Relaxed structures from a DFT study of NH2 adsorbed on bare Ti(0001)

They can include metastable forms and reference structures, such as a clean host or a free molecule. Learned potentials proposed many of the starting structures, and made any amorphous part.

A slab (H2NTi64, net moment 1.6 μB), relaxed in r2SCAN+rVV10 with the first 32 atoms held:
67
Lattice="11.7103 0 0 -5.8552 10.1414 0 0 0 24" pbc="T T F"
Ti 0 1.69 5
Ti 2.928 1.69 5
Ti 5.855 1.69 5
Ti 8.783 1.69 5
Ti -1.464 4.226 5
Ti 1.464 4.226 5
Ti 4.391 4.226 5
Ti 7.319 4.226 5
Ti -2.928 6.761 5
Ti 0 6.761 5
Ti 2.928 6.761 5
Ti 5.855 6.761 5
Ti -4.391 9.296 5
Ti -1.464 9.296 5
Ti 1.464 9.296 5
Ti 4.391 9.296 5
Ti 1.464 0.845 7.313
Ti 4.391 0.845 7.313
Ti 7.319 0.845 7.313
Ti 10.246 0.845 7.313
Ti 0 3.381 7.313
Ti 2.928 3.381 7.313
Ti 5.855 3.381 7.313
Ti 8.783 3.381 7.313
Ti -1.464 5.916 7.313
Ti 1.464 5.916 7.313
Ti 4.391 5.916 7.313
Ti 7.319 5.916 7.313
Ti -2.928 8.451 7.313
Ti 0 8.451 7.313
Ti 2.928 8.451 7.313
Ti 5.855 8.451 7.313
Ti 0.033 1.697 9.771
Ti 2.903 1.697 9.771
Ti 5.871 1.688 9.755
Ti 8.773 1.687 9.756
Ti -1.481 4.215 9.779
Ti 4.415 4.217 9.778
Ti 7.321 4.199 9.755
Ti 1.468 4.253 9.78
Ti 0.015 6.749 9.777
Ti -2.933 6.776 9.771
Ti 2.92 6.752 9.777
Ti 5.87 6.778 9.771
Ti -4.388 9.339 9.774
Ti -1.477 9.263 9.769
Ti 1.466 9.296 9.794
Ti 4.41 9.263 9.768
Ti 4.403 0.854 11.901
Ti 10.239 0.856 11.902
Ti 7.32 5.848 11.929
Ti 7.319 0.845 11.981
Ti 0.008 3.396 11.967
Ti 2.925 3.396 11.967
Ti 5.859 3.366 11.98
Ti 8.779 3.365 11.979
Ti -1.471 5.932 11.963
Ti 1.467 5.938 12.001
Ti 4.402 5.933 11.961
Ti -3.009 8.448 12.018
Ti -0.029 8.445 11.981
Ti 2.958 8.448 11.98
Ti 5.937 8.453 12.017
Ti 1.467 0.855 12.081
N -4.39 9.385 13.52
H -5.186 9.322 14.16
H -3.589 9.327 14.156

A slab (H2NTi64, net moment 3.4 μB), relaxed in r2SCAN+rVV10 with the first 32 atoms held:
67
Lattice="11.7103 0 0 -5.8552 10.1414 0 0 0 24" pbc="T T F"
Ti 0 1.69 5
Ti 2.928 1.69 5
Ti 5.855 1.69 5
Ti 8.783 1.69 5
Ti -1.464 4.226 5
Ti 1.464 4.226 5
Ti 4.391 4.226 5
Ti 7.319 4.226 5
Ti -2.928 6.761 5
Ti 0 6.761 5
Ti 2.928 6.761 5
Ti 5.855 6.761 5
Ti -4.391 9.296 5
Ti -1.464 9.296 5
Ti 1.464 9.296 5
Ti 4.391 9.296 5
Ti 1.464 0.845 7.313
Ti 4.391 0.845 7.313
Ti 7.319 0.845 7.313
Ti 10.246 0.845 7.313
Ti 0 3.381 7.313
Ti 2.928 3.381 7.313
Ti 5.855 3.381 7.313
Ti 8.783 3.381 7.313
Ti -1.464 5.916 7.313
Ti 1.464 5.916 7.313
Ti 4.391 5.916 7.313
Ti 7.319 5.916 7.313
Ti -2.928 8.451 7.313
Ti 0 8.451 7.313
Ti 2.928 8.451 7.313
Ti 5.855 8.451 7.313
Ti -0.021 1.72 9.729
Ti 2.959 1.718 9.729
Ti 7.323 4.211 9.74
Ti 0.022 6.743 9.75
Ti -4.388 9.276 9.75
Ti 5.883 1.65 9.768
Ti 8.758 1.654 9.767
Ti -1.482 4.212 9.754
Ti 1.466 4.226 9.783
Ti 4.417 4.215 9.752
Ti 2.914 6.741 9.751
Ti -2.918 6.803 9.804
Ti 5.851 6.803 9.804
Ti -1.516 9.284 9.8
Ti 1.468 9.288 9.788
Ti 4.45 9.284 9.799
Ti 1.466 0.896 11.885
Ti 10.25 0.87 11.95
Ti 5.852 3.34 11.944
Ti 8.789 3.343 11.945
Ti -1.437 5.888 11.925
Ti 4.369 5.886 11.926
Ti 7.321 0.812 12.006
Ti 4.389 0.868 11.953
Ti 0.004 3.397 11.964
Ti 2.929 3.398 11.961
Ti 7.32 5.848 11.975
Ti 1.465 5.935 11.982
Ti -0.049 8.431 11.952
Ti 2.98 8.429 11.952
Ti -3.024 8.478 12.12
Ti 5.954 8.477 12.12
H -4.395 9.625 13.054
N 7.322 7.338 13.193
H 7.321 7.389 14.212

A slab (H2NTi64, net moment 12.2 μB), relaxed in rev-vdW-DF2 with the first 32 atoms held:
67
Lattice="11.6682 0 0 -5.8341 10.1049 0 0 0 23.9136" pbc="T T F"
Ti 0 1.684 4.982
Ti 2.917 1.684 4.982
Ti 5.834 1.684 4.982
Ti 8.751 1.684 4.982
Ti -1.459 4.211 4.982
Ti 1.459 4.211 4.982
Ti 4.375 4.211 4.982
Ti 7.293 4.211 4.982
Ti -2.917 6.737 4.982
Ti 0 6.737 4.982
Ti 2.917 6.737 4.982
Ti 5.834 6.737 4.982
Ti -4.375 9.262 4.982
Ti -1.459 9.262 4.982
Ti 1.459 9.262 4.982
Ti 4.375 9.262 4.982
Ti 1.459 0.842 7.287
Ti 4.375 0.842 7.287
Ti 7.293 0.842 7.287
Ti 10.209 0.842 7.287
Ti 0 3.369 7.287
Ti 2.918 3.369 7.287
Ti 5.834 3.369 7.287
Ti 8.751 3.369 7.287
Ti -1.459 5.895 7.287
Ti 1.459 5.895 7.287
Ti 4.375 5.895 7.287
Ti 7.293 5.895 7.287
Ti -2.917 8.421 7.287
Ti 0 8.421 7.287
Ti 2.918 8.421 7.287
Ti 5.834 8.421 7.287
Ti -0.025 1.696 9.701
Ti 2.876 1.678 9.66
Ti 5.822 1.718 9.686
Ti 8.749 1.664 9.662
Ti -1.486 4.232 9.67
Ti 1.454 4.238 9.664
Ti 4.387 4.204 9.685
Ti 7.248 4.197 9.679
Ti -2.922 6.722 9.672
Ti 2.905 6.711 9.657
Ti -0.006 6.751 9.692
Ti 5.803 6.765 9.657
Ti -4.38 9.254 9.697
Ti -1.448 9.267 9.666
Ti 1.422 9.286 9.658
Ti 4.431 9.307 9.74
Ti 4.343 0.848 11.817
Ti 7.298 0.844 11.833
Ti 2.904 3.341 11.814
Ti 0.01 3.423 11.811
Ti 8.743 3.36 11.815
Ti 4.385 5.904 11.83
Ti 7.279 5.891 11.815
Ti -2.861 8.399 11.815
Ti 2.89 8.404 11.766
Ti 1.432 0.819 11.857
Ti 10.179 0.914 11.919
Ti 5.818 3.363 11.882
Ti -1.445 5.899 11.851
Ti 1.46 5.902 11.853
Ti 0.012 8.423 11.856
Ti 5.891 8.363 11.91
N 5.812 10.103 13.268
H 5.023 9.597 13.731
H 0.526 0.346 14.072

A slab (H2NTi64, net moment 4.1 μB), relaxed in vdW-DF2 with the first 32 atoms held:
67
Lattice="11.8977 0 0 -5.9488 10.3037 0 0 0 24.384" pbc="T T F"
Ti 0 1.717 5.08
Ti 2.975 1.717 5.08
Ti 5.949 1.717 5.08
Ti 8.924 1.717 5.08
Ti -1.487 4.294 5.08
Ti 1.487 4.294 5.08
Ti 4.461 4.294 5.08
Ti 7.436 4.294 5.08
Ti -2.975 6.869 5.08
Ti 0 6.869 5.08
Ti 2.975 6.869 5.08
Ti 5.949 6.869 5.08
Ti -4.461 9.445 5.08
Ti -1.487 9.445 5.08
Ti 1.487 9.445 5.08
Ti 4.461 9.445 5.08
Ti 1.487 0.859 7.43
Ti 4.461 0.859 7.43
Ti 7.436 0.859 7.43
Ti 10.41 0.859 7.43
Ti 0 3.435 7.43
Ti 2.975 3.435 7.43
Ti 5.949 3.435 7.43
Ti 8.924 3.435 7.43
Ti -1.487 6.011 7.43
Ti 1.487 6.011 7.43
Ti 4.461 6.011 7.43
Ti 7.436 6.011 7.43
Ti -2.975 8.586 7.43
Ti 0 8.586 7.43
Ti 2.975 8.586 7.43
Ti 5.949 8.586 7.43
Ti 2.952 1.703 9.839
Ti 8.928 1.701 9.842
Ti 2.959 6.85 9.848
Ti 1.463 9.462 9.85
Ti -0.008 1.743 9.883
Ti 5.941 1.734 9.881
Ti -1.508 4.319 9.861
Ti 1.491 4.32 9.859
Ti 4.481 4.28 9.867
Ti 7.402 4.28 9.868
Ti -2.976 6.849 9.852
Ti -0.012 6.879 9.877
Ti 5.939 6.906 9.858
Ti -4.508 9.455 9.917
Ti -1.478 9.461 9.85
Ti 4.504 9.461 9.926
Ti 2.97 3.404 12.045
Ti 8.929 3.407 12.049
Ti 4.471 6.009 12.047
Ti 7.43 6.004 12.049
Ti -2.932 8.563 12.023
Ti 2.94 8.563 12.018
Ti 1.483 0.902 12.098
Ti 4.425 0.863 12.06
Ti 7.475 0.862 12.062
Ti 10.417 0.916 12.11
Ti 5.947 3.419 12.104
Ti 0.004 3.502 12.053
Ti -1.479 6.023 12.086
Ti 1.481 6.027 12.08
Ti 0.005 8.591 12.076
Ti 5.964 8.508 12.198
N 5.943 10.221 13.576
H 0.782 0.005 14.232
H 5.137 10.219 14.216

A slab (H2NTi64, net moment 3.9 μB), relaxed in RPBE with the first 32 atoms held:
67
Lattice="11.8731 0 0 -5.9366 10.2824 0 0 0 24.3336" pbc="T T F"
Ti 0 1.714 5.069
Ti 2.969 1.714 5.069
Ti 5.936 1.714 5.069
Ti 8.905 1.714 5.069
Ti -1.484 4.285 5.069
Ti 1.484 4.285 5.069
Ti 4.452 4.285 5.069
Ti 7.421 4.285 5.069
Ti -2.969 6.855 5.069
Ti 0 6.855 5.069
Ti 2.969 6.855 5.069
Ti 5.936 6.855 5.069
Ti -4.452 9.425 5.069
Ti -1.484 9.425 5.069
Ti 1.484 9.425 5.069
Ti 4.452 9.425 5.069
Ti 1.484 0.857 7.415
Ti 4.452 0.857 7.415
Ti 7.421 0.857 7.415
Ti 10.388 0.857 7.415
Ti 0 3.428 7.415
Ti 2.969 3.428 7.415
Ti 5.936 3.428 7.415
Ti 8.905 3.428 7.415
Ti -1.484 5.998 7.415
Ti 1.484 5.998 7.415
Ti 4.452 5.998 7.415
Ti 7.421 5.998 7.415
Ti -2.969 8.569 7.415
Ti 0 8.569 7.415
Ti 2.969 8.569 7.415
Ti 5.936 8.569 7.415
Ti 2.946 1.689 9.846
Ti 8.926 1.691 9.845
Ti -1.494 4.305 9.844
Ti 1.496 4.305 9.845
Ti -2.962 6.831 9.84
Ti 2.963 6.833 9.84
Ti -1.465 9.432 9.837
Ti 1.468 9.431 9.835
Ti 0 1.731 9.859
Ti 5.936 1.725 9.879
Ti 4.476 4.267 9.866
Ti 7.397 4.266 9.866
Ti 0 6.857 9.871
Ti 5.937 6.889 9.86
Ti -4.494 9.438 9.894
Ti 4.492 9.437 9.896
Ti 2.959 3.404 12.044
Ti 8.918 3.406 12.043
Ti 0.001 3.478 12.03
Ti 4.456 5.993 12.048
Ti 7.421 5.993 12.047
Ti -2.939 8.554 12.005
Ti 2.94 8.552 12.008
Ti 7.457 0.848 12.053
Ti 1.454 0.888 12.099
Ti 4.419 0.85 12.056
Ti 10.419 0.89 12.099
Ti 5.938 3.415 12.104
Ti -1.482 6.003 12.071
Ti 1.485 6.004 12.072
Ti 0.002 8.578 12.064
Ti 5.939 8.524 12.18
N 5.934 10.196 13.568
H 5.125 10.228 14.208
H -5.141 10.26 14.22

A slab (H2NTi64, net moment 11.3 μB), relaxed in rev-vdW-DF2 with the first 32 atoms held:
67
Lattice="11.6682 0 0 -5.8341 10.1049 0 0 0 23.9136" pbc="T T F"
Ti 0 1.684 4.982
Ti 2.917 1.684 4.982
Ti 5.834 1.684 4.982
Ti 8.751 1.684 4.982
Ti -1.459 4.211 4.982
Ti 1.459 4.211 4.982
Ti 4.375 4.211 4.982
Ti 7.293 4.211 4.982
Ti -2.917 6.737 4.982
Ti 0 6.737 4.982
Ti 2.917 6.737 4.982
Ti 5.834 6.737 4.982
Ti -4.375 9.262 4.982
Ti -1.459 9.262 4.982
Ti 1.459 9.262 4.982
Ti 4.375 9.262 4.982
Ti 1.459 0.842 7.287
Ti 4.375 0.842 7.287
Ti 7.293 0.842 7.287
Ti 10.209 0.842 7.287
Ti 0 3.369 7.287
Ti 2.918 3.369 7.287
Ti 5.834 3.369 7.287
Ti 8.751 3.369 7.287
Ti -1.459 5.895 7.287
Ti 1.459 5.895 7.287
Ti 4.375 5.895 7.287
Ti 7.293 5.895 7.287
Ti -2.917 8.421 7.287
Ti 0 8.421 7.287
Ti 2.918 8.421 7.287
Ti 5.834 8.421 7.287
Ti 4.356 4.213 9.649
Ti 1.48 9.272 9.649
Ti 0.026 1.666 9.662
Ti 2.891 1.685 9.689
Ti 5.808 1.668 9.682
Ti 8.733 1.725 9.702
Ti -1.5 4.204 9.705
Ti 1.468 4.242 9.668
Ti 7.304 4.22 9.735
Ti -2.928 6.731 9.71
Ti -0.007 6.724 9.677
Ti 5.826 6.736 9.682
Ti 2.89 6.772 9.67
Ti 4.333 9.241 9.657
Ti -4.397 9.287 9.673
Ti -1.456 9.265 9.662
Ti 4.345 0.823 11.843
Ti 7.282 0.849 11.845
Ti 10.24 0.827 11.794
Ti 5.816 3.341 11.829
Ti 0.027 3.352 11.789
Ti 2.926 3.365 11.839
Ti 1.48 5.894 11.847
Ti 4.348 5.872 11.815
Ti 0.03 8.44 11.804
Ti 5.828 8.449 11.819
Ti -2.922 8.462 11.807
Ti 1.468 0.835 11.886
Ti -1.437 5.885 11.913
Ti 7.277 5.927 11.932
Ti 2.905 8.43 11.853
Ti 8.735 3.37 11.985
H 7.226 2.479 12.941
N -2.917 5.112 13.037
H -2.935 5.134 14.068

A slab (H2NTi64, net moment 4 μB), relaxed in vdW-DF2 with the first 32 atoms held:
67
Lattice="11.8977 0 0 -5.9488 10.3037 0 0 0 24.384" pbc="T T F"
Ti 0 1.717 5.08
Ti 2.975 1.717 5.08
Ti 5.949 1.717 5.08
Ti 8.924 1.717 5.08
Ti -1.487 4.294 5.08
Ti 1.487 4.294 5.08
Ti 4.461 4.294 5.08
Ti 7.436 4.294 5.08
Ti -2.975 6.869 5.08
Ti 0 6.869 5.08
Ti 2.975 6.869 5.08
Ti 5.949 6.869 5.08
Ti -4.461 9.445 5.08
Ti -1.487 9.445 5.08
Ti 1.487 9.445 5.08
Ti 4.461 9.445 5.08
Ti 1.487 0.859 7.43
Ti 4.461 0.859 7.43
Ti 7.436 0.859 7.43
Ti 10.41 0.859 7.43
Ti 0 3.435 7.43
Ti 2.975 3.435 7.43
Ti 5.949 3.435 7.43
Ti 8.924 3.435 7.43
Ti -1.487 6.011 7.43
Ti 1.487 6.011 7.43
Ti 4.461 6.011 7.43
Ti 7.436 6.011 7.43
Ti -2.975 8.586 7.43
Ti 0 8.586 7.43
Ti 2.975 8.586 7.43
Ti 5.949 8.586 7.43
Ti 0.022 1.702 9.847
Ti 4.445 4.293 9.838
Ti -1.481 9.446 9.848
Ti 4.429 9.426 9.848
Ti 1.506 9.454 9.839
Ti 2.952 1.72 9.873
Ti 5.931 1.703 9.873
Ti 8.909 1.751 9.892
Ti -1.525 4.289 9.897
Ti 1.498 4.319 9.856
Ti 7.447 4.304 9.929
Ti -2.981 6.859 9.902
Ti -0.005 6.858 9.866
Ti 2.955 6.897 9.86
Ti 5.943 6.871 9.868
Ti -4.481 9.465 9.859
Ti 10.442 0.846 12.03
Ti 0.029 3.416 12.022
Ti 4.447 5.985 12.048
Ti -2.978 8.633 12.036
Ti 0.029 8.605 12.038
Ti 4.427 0.839 12.067
Ti 1.498 0.853 12.105
Ti 7.431 0.863 12.082
Ti 2.988 3.432 12.07
Ti 5.925 3.406 12.067
Ti 1.505 6.008 12.076
Ti 2.963 8.596 12.077
Ti 5.949 8.609 12.054
Ti 8.909 3.431 12.223
Ti -1.457 6.002 12.157
Ti 7.42 6.049 12.172
H 7.371 2.529 13.166
N -2.973 5.21 13.29
H -2.99 5.225 14.316

A slab (H2NTi64, net moment 4.9 μB), relaxed in RPBE with the first 32 atoms held:
67
Lattice="11.8731 0 0 -5.9366 10.2824 0 0 0 24.3336" pbc="T T F"
Ti 0 1.714 5.069
Ti 2.969 1.714 5.069
Ti 5.936 1.714 5.069
Ti 8.905 1.714 5.069
Ti -1.484 4.285 5.069
Ti 1.484 4.285 5.069
Ti 4.452 4.285 5.069
Ti 7.421 4.285 5.069
Ti -2.969 6.855 5.069
Ti 0 6.855 5.069
Ti 2.969 6.855 5.069
Ti 5.936 6.855 5.069
Ti -4.452 9.425 5.069
Ti -1.484 9.425 5.069
Ti 1.484 9.425 5.069
Ti 4.452 9.425 5.069
Ti 1.484 0.857 7.415
Ti 4.452 0.857 7.415
Ti 7.421 0.857 7.415
Ti 10.388 0.857 7.415
Ti 0 3.428 7.415
Ti 2.969 3.428 7.415
Ti 5.936 3.428 7.415
Ti 8.905 3.428 7.415
Ti -1.484 5.998 7.415
Ti 1.484 5.998 7.415
Ti 4.452 5.998 7.415
Ti 7.421 5.998 7.415
Ti -2.969 8.569 7.415
Ti 0 8.569 7.415
Ti 2.969 8.569 7.415
Ti 5.936 8.569 7.415
Ti 0.022 1.693 9.835
Ti 1.512 4.306 9.847
Ti 4.451 4.274 9.835
Ti -4.465 9.44 9.847
Ti -1.477 9.431 9.834
Ti 2.956 1.713 9.864
Ti 5.931 1.696 9.853
Ti 8.897 1.749 9.875
Ti -1.518 4.282 9.884
Ti 7.434 4.292 9.897
Ti -2.962 6.841 9.886
Ti -0.005 6.834 9.865
Ti 2.954 6.878 9.861
Ti 5.953 6.851 9.855
Ti 1.51 9.436 9.855
Ti 4.434 9.405 9.853
Ti 10.4 0.858 12.029
Ti 0.031 3.412 12.001
Ti 4.452 5.983 12.032
Ti -2.968 8.614 12.017
Ti 0.008 8.581 12.036
Ti 5.939 8.575 12.049
Ti 4.439 0.847 12.054
Ti 1.487 0.854 12.076
Ti 7.422 0.886 12.085
Ti 2.984 3.425 12.061
Ti 5.93 3.393 12.052
Ti 1.492 5.995 12.071
Ti 7.425 6.013 12.145
Ti 2.963 8.576 12.083
Ti 8.879 3.444 12.193
Ti -1.48 5.982 12.15
H 7.364 2.54 13.166
N -2.972 5.195 13.276
H -2.995 5.209 14.305
